Relaxed structures from a DFT study of the Frank partial of vacancy type in ZnS (F-43m)

They can include metastable forms and reference structures, such as a clean host or a free molecule. Learned potentials proposed many of the starting structures, and made any amorphous part.

A clean dipole's atoms and cell (154 S and 154 Zn atoms), relaxed in r2SCAN:
308
Lattice="21.0541 -19.889 -1.9591 18.7893 19.889 1.6268 0 0 7.6228" pbc="T T T"
Zn 33.63 -5.972 -0.265
S 33.637 -3.6 -0.289
Zn 29.313 -3.25 -0.291
Zn 35.837 -2.743 -0.289
S 16.367 -1.885 -0.273
S 35.837 -0.388 -0.308
S 29.408 -10.58 -0.189
S 25.058 -7.841 -0.158
S 31.504 -7.005 -0.248
Zn 27.209 -6.876 -0.194
S 27.288 -4.535 -0.19
Zn 22.773 -4.208 -0.174
S 22.692 -1.913 -0.199
Zn 18.523 -1.126 -0.227
Zn 24.817 -1.099 -0.152
Zn 22.751 -13.34 -0.081
S 22.803 -11.011 -0.097
Zn 25.002 -10.173 -0.141
Zn 20.574 -7.273 -0.11
S 20.583 -4.968 -0.145
Zn 16.203 -4.154 -0.069
S 18.226 -17.158 -0.021
Zn 20.471 -16.432 -0.037
S 20.524 -14.102 -0.044
Zn 16.042 -13.237 -0.005
S 16.062 -10.895 0.017
Zn 18.321 -10.289 -0.041
Zn 11.667 -9.615 0.031
S 18.35 -7.977 -0.049
S 2.714 -0.377 0.036
Zn 0.496 0.377 0.03
S 11.604 -7.246 0.064
Zn 13.9 -6.85 0.088
Zn 7.245 -5.951 0.055
S 7.251 -3.581 0.08
Zn 9.508 -2.856 0.138
S 9.328 -0.395 0.074
Zn 7.152 0.418 0.061
Zn 26.877 1.685 0.149
S 13.919 -4.53 0.243
S 15.306 1.154 1.404
Zn 30.348 0.397 1.549
Zn 32.521 -2.829 1.62
S 13.13 -1.479 1.576
Zn 15.384 -1.102 1.621
S 32.538 -0.427 1.586
S 39.196 -0.375 1.602
Zn 36.979 0.386 1.595
Zn 17.415 1.955 1.598
S 30.289 2.884 1.636
Zn 32.529 3.632 1.617
S 32.58 6.014 1.63
Zn 28.275 7.36 1.649
Zn 28.278 -9.888 1.721
S 28.345 -7.53 1.713
Zn 23.904 -7.177 1.75
Zn 30.382 -6.3 1.67
S 23.923 -4.865 1.728
Zn 26.083 -3.982 1.711
S 30.406 -3.897 1.651
S 19.532 -1.915 1.685
S 26.01 -1.686 1.735
Zn 21.687 -1.137 1.718
Zn 27.587 0.068 1.727
S 21.582 1.161 1.704
S 17.134 4.224 1.691
S 23.693 4.213 1.739
Zn 12.554 4.358 1.689
Zn 19.321 4.998 1.705
S 12.623 6.734 1.712
S 25.969 6.994 1.726
S 19.277 7.298 1.704
Zn 14.753 7.767 1.705
Zn 21.498 8.016 1.705
S 28.202 9.732 1.661
S 14.806 10.113 1.706
S 21.506 10.327 1.695
Zn 10.413 10.499 1.726
Zn 16.995 10.984 1.7
Zn 23.763 10.969 1.688
S 17.034 13.32 1.688
S 23.77 13.301 1.683
Zn 19.257 14.098 1.686
S 19.284 16.43 1.675
Zn 21.527 17.169 1.68
Zn 23.836 -16.405 1.844
S 23.884 -14.068 1.823
Zn 26.084 -13.224 1.781
S 26.135 -10.878 1.763
Zn 21.668 -10.299 1.812
S 21.706 -7.981 1.793
S 17.287 -4.915 1.83
Zn 19.498 -4.215 1.764
Zn 23.734 1.928 1.757
S 10.516 3.085 1.792
Zn 25.951 4.679 1.799
S 6.159 5.934 1.833
Zn 8.3 6.936 1.78
S 21.607 -17.174 1.868
S 17.148 -14.041 1.897
Zn 19.396 -13.36 1.864
S 19.441 -11.036 1.861
S 12.719 -10.554 1.932
Zn 14.988 -10.039 1.93
Zn 17.254 -7.21 1.861
Zn 3.845 0.39 1.941
Zn 10.336 0.649 1.884
S 3.913 2.738 1.897
Zn 6.12 3.575 1.864
S 14.976 -7.71 1.98
S 8.303 -6.865 1.958
Zn 10.553 -6.285 1.978
S 3.875 -3.482 1.962
Zn 6.124 -2.759 1.98
S 6.047 -0.394 1.965
S 10.518 -3.888 2.054
Zn 12.832 -3.653 2.233
S 12.379 0.055 2.748
Zn 14.099 1.573 3.287
S 29.218 -0.646 3.422
Zn 33.638 -5.976 3.546
S 33.651 -3.605 3.522
Zn 29.243 -3.119 3.52
Zn 35.845 -2.745 3.523
S 16.359 -1.886 3.537
S 35.855 -0.39 3.502
Zn 33.656 0.418 3.479
S 18.413 1.168 3.51
S 33.64 2.788 3.519
Zn 35.887 3.507 3.513
S 29.316 6.39 3.549
Zn 31.555 6.972 3.538
S 29.41 -10.586 3.623
S 31.521 -7.027 3.562
Zn 27.207 -6.856 3.616
S 27.273 -4.508 3.618
Zn 22.785 -4.196 3.638
S 22.742 -1.898 3.619
Zn 18.512 -1.126 3.582
S 24.823 1.175 3.641
Zn 20.541 1.964 3.578
S 13.768 3.836 3.581
Zn 29.34 3.978 3.56
S 20.419 4.26 3.614
Zn 15.929 4.796 3.6
Zn 22.613 4.985 3.633
S 15.919 7.121 3.61
S 22.612 7.28 3.614
Zn 11.489 7.418 3.621
Zn 24.875 7.843 3.61
Zn 18.114 7.961 3.612
S 11.545 9.788 3.626
S 24.862 10.161 3.593
S 18.141 10.285 3.605
Zn 27.145 10.659 3.57
Zn 13.671 10.822 3.611
Zn 20.366 11.043 3.602
S 13.708 13.178 3.597
S 20.396 13.369 3.592
Zn 15.897 14.047 3.592
Zn 22.644 14.069 3.591
S 15.918 16.39 3.575
Zn 18.143 17.173 3.578
Zn 22.752 -13.34 3.73
S 22.804 -11.01 3.714
Zn 25.002 -10.169 3.67
S 25.059 -7.836 3.653
Zn 20.577 -7.267 3.701
S 20.594 -4.961 3.667
Zn 16.201 -4.154 3.742
Zn 24.891 -1.108 3.67
Zn 9.379 3.83 3.703
S 27.031 3.817 3.705
S 9.431 6.216 3.683
S 18.225 -17.158 3.791
Zn 20.471 -16.432 3.775
S 20.524 -14.102 3.767
Zn 16.041 -13.237 3.806
S 16.062 -10.895 3.829
Zn 18.322 -10.287 3.77
Zn 11.671 -9.611 3.842
S 18.353 -7.974 3.763
S 2.712 -0.376 3.847
Zn 0.493 0.376 3.842
S 7.241 2.805 3.769
S 11.605 -7.244 3.875
Zn 13.9 -6.849 3.899
Zn 7.245 -5.952 3.867
S 7.251 -3.582 3.892
Zn 9.508 -2.857 3.95
S 9.328 -0.396 3.884
Zn 7.152 0.417 3.871
S 13.918 -4.53 4.055
Zn 26.847 1.744 4.704
S 15.311 1.154 5.222
Zn 30.368 0.399 5.307
S 30.406 -3.906 5.398
Zn 32.517 -2.832 5.421
S 13.132 -1.479 5.39
Zn 15.386 -1.102 5.437
S 32.552 -0.429 5.365
S 39.195 -0.375 5.417
Zn 36.976 0.386 5.414
Zn 17.424 1.952 5.423
Zn 32.533 3.629 5.432
S 32.579 6.012 5.441
Zn 28.277 -9.888 5.528
S 28.343 -7.53 5.516
Zn 30.381 -6.304 5.455
S 23.926 -4.864 5.544
Zn 26.089 -3.99 5.541
S 19.524 -1.918 5.488
Zn 21.677 -1.14 5.509
S 21.54 1.157 5.479
Zn 23.672 1.92 5.483
S 30.292 2.874 5.455
S 17.135 4.222 5.506
S 23.699 4.214 5.526
Zn 12.553 4.36 5.498
Zn 19.322 4.995 5.525
S 12.62 6.737 5.523
S 25.966 7.046 5.52
S 19.279 7.295 5.519
Zn 28.282 7.366 5.46
Zn 14.752 7.768 5.515
Zn 21.501 8.015 5.524
S 28.206 9.739 5.472
S 14.804 10.115 5.517
S 21.507 10.326 5.509
Zn 10.418 10.484 5.537
Zn 16.993 10.986 5.51
Zn 23.765 10.962 5.505
S 17.032 13.321 5.499
S 23.771 13.296 5.496
Zn 19.255 14.098 5.496
S 19.282 16.431 5.486
Zn 21.525 17.17 5.491
S 23.884 -14.068 5.634
Zn 26.084 -13.224 5.592
S 26.135 -10.878 5.573
Zn 21.668 -10.299 5.623
S 21.707 -7.981 5.604
Zn 23.904 -7.177 5.561
S 17.285 -4.915 5.64
Zn 19.496 -4.216 5.573
S 26.035 -1.693 5.587
S 10.516 3.085 5.603
Zn 25.949 4.759 5.557
S 6.159 5.933 5.644
Zn 8.301 6.932 5.592
S 21.608 -17.174 5.679
Zn 23.837 -16.405 5.656
S 17.146 -14.043 5.708
Zn 19.395 -13.36 5.675
S 19.441 -11.036 5.672
S 12.721 -10.55 5.743
Zn 14.99 -10.037 5.742
Zn 17.254 -7.211 5.672
Zn 10.334 0.649 5.694
S 3.913 2.738 5.708
Zn 6.12 3.574 5.676
S 14.977 -7.709 5.791
S 8.302 -6.867 5.77
Zn 10.553 -6.286 5.79
S 3.875 -3.481 5.772
Zn 6.125 -2.758 5.791
S 6.048 -0.393 5.777
Zn 3.845 0.39 5.752
S 10.517 -3.888 5.866
Zn 12.832 -3.654 6.045
Zn 27.645 -0.057 6.045
S 12.377 0.056 6.558
Zn 14.092 1.576 7.096
S 29.502 -0.837 7.225
Zn 33.626 0.409 7.296
S 18.441 1.169 7.329
S 33.637 2.781 7.333
Zn 35.884 3.504 7.325
S 24.631 1.186 7.422
Zn 20.584 1.953 7.41
S 13.765 3.838 7.392
Zn 29.322 3.984 7.374
S 20.432 4.25 7.428
Zn 15.925 4.798 7.41
Zn 22.632 4.965 7.439
S 29.322 6.401 7.36
Zn 31.56 6.977 7.35
S 15.917 7.123 7.42
S 22.617 7.265 7.428
Zn 11.489 7.418 7.436
Zn 24.881 7.825 7.444
Zn 18.111 7.963 7.421
S 11.545 9.788 7.444
S 24.863 10.148 7.411
S 18.14 10.287 7.415
Zn 27.144 10.657 7.382
Zn 13.672 10.822 7.424
Zn 20.364 11.046 7.413
S 13.708 13.178 7.414
S 20.396 13.371 7.402
Zn 15.898 14.047 7.406
Zn 22.643 14.071 7.4
S 15.918 16.39 7.391
Zn 18.143 17.173 7.391
Zn 9.38 3.83 7.515
S 26.996 3.933 7.476
S 9.432 6.216 7.496
S 7.241 2.805 7.581

A clean dipole's atoms and cell (154 S and 154 Zn atoms), relaxed in r2SCAN:
308
Lattice="21.0138 -19.8836 -2.0419 18.8201 19.8836 1.7101 0 0 7.6228" pbc="T T T"
S 31.483 -7.009 -0.261
Zn 33.606 -5.97 -0.279
S 33.62 -3.597 -0.297
Zn 29.297 -3.255 -0.296
Zn 35.819 -2.739 -0.3
S 16.279 -1.842 -0.282
S 35.829 -0.384 -0.309
S 22.778 -11.006 -0.152
S 29.39 -10.6 -0.21
Zn 24.979 -10.174 -0.178
S 25.035 -7.843 -0.188
Zn 20.553 -7.267 -0.163
Zn 27.19 -6.883 -0.212
S 20.563 -4.963 -0.183
S 27.272 -4.542 -0.197
Zn 22.756 -4.209 -0.191
Zn 16.178 -4.117 -0.162
S 22.696 -1.915 -0.18
Zn 18.459 -1.118 -0.222
S 18.194 -17.147 -0.099
Zn 20.44 -16.423 -0.111
S 20.496 -14.092 -0.116
Zn 22.725 -13.335 -0.138
Zn 16.016 -13.225 -0.086
S 16.037 -10.883 -0.081
Zn 18.297 -10.279 -0.119
S 18.327 -7.967 -0.135
Zn 13.871 -6.818 -0.073
S 13.869 -4.482 -0.086
Zn 24.82 -1.101 -0.135
Zn 11.646 -9.611 -0.034
S 11.582 -7.242 -0.008
Zn 7.22 -5.963 0.005
S 7.217 -3.595 0.03
Zn 0.503 0.379 0.034
Zn 9.462 -2.869 0.053
S 2.723 -0.374 0.05
Zn 7.113 0.418 0.083
S 9.267 -0.426 0.175
Zn 26.88 1.682 0.178
S 15.379 1.177 1.523
S 30.391 -3.9 1.645
Zn 32.504 -2.826 1.613
S 32.531 -0.424 1.588
S 39.187 -0.372 1.602
Zn 30.339 0.396 1.557
Zn 36.97 0.391 1.594
Zn 32.53 3.634 1.63
S 32.585 6.017 1.645
Zn 26.06 -13.226 1.743
S 26.112 -10.881 1.727
Zn 28.259 -9.9 1.698
S 21.683 -7.976 1.742
S 28.326 -7.541 1.694
Zn 23.884 -7.178 1.72
Zn 30.36 -6.303 1.656
S 17.259 -4.896 1.73
S 23.905 -4.866 1.713
Zn 19.475 -4.199 1.72
Zn 26.068 -3.989 1.706
S 19.509 -1.899 1.68
Zn 15.424 -1.072 1.679
Zn 21.67 -1.132 1.722
S 21.572 1.166 1.742
Zn 17.48 1.97 1.653
S 30.291 2.884 1.655
S 17.156 4.236 1.748
Zn 19.338 5.007 1.749
Zn 28.282 7.357 1.674
Zn 21.51 8.016 1.748
S 28.212 9.729 1.689
S 21.516 10.327 1.743
Zn 23.772 10.962 1.73
S 23.778 13.293 1.73
Zn 19.271 14.096 1.743
S 19.305 16.429 1.741
Zn 21.548 17.166 1.742
S 21.576 -17.166 1.794
Zn 23.807 -16.401 1.782
S 23.857 -14.065 1.767
S 17.121 -14.029 1.817
Zn 19.37 -13.349 1.793
S 19.415 -11.025 1.786
Zn 21.644 -10.293 1.757
Zn 14.963 -10.022 1.825
S 14.948 -7.69 1.823
Zn 17.228 -7.193 1.767
Zn 12.744 -3.685 1.8
S 26.007 -1.691 1.752
Zn 27.583 0.063 1.755
Zn 23.726 1.926 1.784
S 23.698 4.212 1.774
Zn 12.55 4.356 1.754
Zn 25.955 4.676 1.828
S 12.629 6.735 1.776
Zn 8.329 6.906 1.847
S 25.977 6.992 1.76
S 19.289 7.305 1.754
Zn 14.76 7.767 1.762
S 14.818 10.114 1.766
Zn 10.429 10.488 1.794
Zn 17.006 10.984 1.756
S 17.049 13.32 1.75
S 12.696 -10.546 1.865
S 8.278 -6.869 1.909
Zn 10.525 -6.299 1.907
S 10.465 -3.888 1.945
S 3.864 -3.48 1.938
Zn 6.113 -2.76 1.945
S 3.931 2.735 1.922
S 10.523 3.043 1.881
Zn 6.144 3.562 1.911
S 6.179 5.92 1.881
S 6.065 -0.395 2.016
Zn 3.857 0.388 1.964
Zn 10.173 0.544 2.083
S 12.429 0.394 2.328
S 13.282 -1.487 2.356
S 29.217 -0.652 3.432
Zn 14.135 1.656 3.395
S 31.499 -7.028 3.548
Zn 33.615 -5.973 3.531
S 33.634 -3.602 3.514
Zn 29.228 -3.126 3.517
Zn 35.828 -2.74 3.512
S 35.848 -0.385 3.501
Zn 33.649 0.422 3.481
S 33.641 2.791 3.53
Zn 35.887 3.513 3.52
S 29.389 -10.6 3.601
Zn 24.982 -10.173 3.635
S 25.038 -7.84 3.624
Zn 20.552 -7.257 3.646
Zn 27.189 -6.866 3.598
S 20.568 -4.95 3.626
S 27.258 -4.518 3.612
Zn 22.764 -4.192 3.62
Zn 16.182 -4.146 3.642
S 16.429 -1.884 3.579
S 22.724 -1.894 3.628
Zn 18.562 -1.111 3.616
S 18.417 1.18 3.588
Zn 20.545 1.973 3.628
Zn 29.344 3.977 3.58
S 29.323 6.389 3.573
Zn 31.561 6.974 3.554
Zn 24.883 7.839 3.646
S 24.87 10.156 3.634
Zn 27.153 10.649 3.601
S 20.411 13.37 3.648
Zn 22.658 14.066 3.64
S 15.939 16.389 3.646
Zn 18.164 17.171 3.645
S 18.195 -17.148 3.714
Zn 20.441 -16.424 3.702
S 20.497 -14.093 3.697
Zn 22.727 -13.336 3.675
Zn 16.015 -13.222 3.724
S 22.78 -11.007 3.661
S 16.035 -10.878 3.73
Zn 18.296 -10.271 3.691
S 18.324 -7.957 3.675
Zn 13.88 -6.834 3.74
S 13.882 -4.517 3.715
Zn 24.877 -1.111 3.682
S 24.825 1.173 3.662
S 27.035 3.817 3.733
S 13.786 3.903 3.651
S 20.428 4.266 3.661
Zn 15.956 4.823 3.654
Zn 22.622 4.985 3.671
S 15.934 7.142 3.668
S 22.621 7.28 3.657
Zn 11.507 7.403 3.694
Zn 18.13 7.969 3.664
S 11.561 9.777 3.693
S 18.155 10.292 3.661
Zn 13.684 10.817 3.674
Zn 20.379 11.044 3.652
S 13.724 13.174 3.665
Zn 15.913 14.046 3.655
Zn 11.649 -9.605 3.777
S 11.583 -7.238 3.804
Zn 7.225 -5.956 3.822
S 7.241 -3.586 3.847
Zn 0.49 0.381 3.843
S 7.268 2.786 3.819
Zn 9.418 3.794 3.791
S 9.455 6.186 3.756
Zn 9.501 -2.873 3.909
S 2.706 -0.377 3.855
Zn 7.2 0.403 3.93
S 9.398 -0.426 4.076
Zn 26.849 1.742 4.722
S 13.007 -1.299 5.223
Zn 30.362 0.397 5.318
S 15.244 1.173 5.344
Zn 30.361 -6.31 5.442
S 30.391 -3.91 5.393
Zn 32.502 -2.831 5.415
Zn 15.299 -1.103 5.386
S 32.546 -0.427 5.367
S 39.188 -0.37 5.42
Zn 36.969 0.391 5.414
Zn 32.534 3.632 5.443
S 26.113 -10.884 5.539
Zn 28.259 -9.901 5.508
S 28.325 -7.542 5.5
Zn 23.883 -7.176 5.53
S 23.906 -4.863 5.526
Zn 19.47 -4.212 5.534
Zn 26.073 -3.995 5.533
S 19.529 -1.914 5.528
Zn 21.681 -1.139 5.535
S 21.555 1.157 5.515
Zn 23.685 1.921 5.511
Zn 17.373 1.955 5.481
S 30.294 2.874 5.473
S 32.585 6.015 5.456
Zn 28.291 7.364 5.486
S 28.216 9.736 5.5
Zn 23.775 10.957 5.547
S 23.783 13.291 5.544
S 21.579 -17.166 5.607
Zn 23.811 -16.402 5.597
S 23.859 -14.066 5.58
S 17.118 -14.031 5.627
Zn 19.368 -13.35 5.603
Zn 26.063 -13.229 5.557
S 19.414 -11.025 5.594
Zn 21.643 -10.292 5.566
Zn 14.965 -10.021 5.642
S 21.682 -7.974 5.55
S 14.948 -7.69 5.645
Zn 17.229 -7.195 5.587
S 17.253 -4.9 5.557
Zn 12.849 -3.566 5.639
S 26.027 -1.697 5.597
S 17.134 4.228 5.566
S 23.708 4.214 5.562
Zn 12.588 4.351 5.594
Zn 25.957 4.758 5.588
Zn 19.323 4.993 5.573
S 12.636 6.731 5.6
S 25.976 7.044 5.555
S 19.286 7.295 5.571
Zn 14.764 7.767 5.58
Zn 21.508 8.013 5.568
S 14.817 10.114 5.581
S 21.517 10.324 5.558
Zn 10.433 10.476 5.601
Zn 17.004 10.985 5.567
S 17.046 13.321 5.562
Zn 19.268 14.096 5.554
S 19.3 16.428 5.552
Zn 21.542 17.164 5.551
S 12.698 -10.542 5.676
S 8.288 -6.864 5.72
Zn 10.538 -6.277 5.722
S 3.856 -3.484 5.746
Zn 6.103 -2.769 5.749
S 3.924 2.735 5.73
S 10.572 3.028 5.686
Zn 6.134 3.565 5.716
S 6.174 5.922 5.689
Zn 8.322 6.912 5.657
S 10.523 -3.885 5.78
S 6.038 -0.404 5.795
Zn 3.839 0.39 5.758
Zn 10.475 0.611 5.968
Zn 27.638 -0.061 6.06
S 12.432 -0.236 6.947
S 29.497 -0.841 7.231
Zn 33.618 0.412 7.298
Zn 14.03 1.472 7.277
S 33.638 2.785 7.344
Zn 35.884 3.511 7.33
S 18.445 1.178 7.361
Zn 20.59 1.953 7.438
Zn 29.327 3.983 7.395
S 29.329 6.399 7.384
Zn 31.566 6.979 7.366
Zn 27.155 10.654 7.412
Zn 22.653 14.063 7.449
S 24.633 1.184 7.453
S 13.769 3.785 7.485
S 27.002 3.929 7.505
S 20.441 4.252 7.47
Zn 15.916 4.777 7.477
Zn 22.639 4.964 7.475
S 15.923 7.109 7.482
S 22.628 7.265 7.47
Zn 11.498 7.415 7.502
Zn 24.891 7.823 7.48
Zn 18.114 7.957 7.473
S 11.558 9.785 7.509
S 24.875 10.146 7.451
S 18.148 10.283 7.471
Zn 13.683 10.821 7.487
Zn 20.372 11.041 7.462
S 13.724 13.178 7.481
S 20.406 13.367 7.458
Zn 15.913 14.047 7.469
S 15.94 16.39 7.462
Zn 18.165 17.172 7.46
S 7.255 2.796 7.621
Zn 9.418 3.79 7.587
S 9.453 6.184 7.558
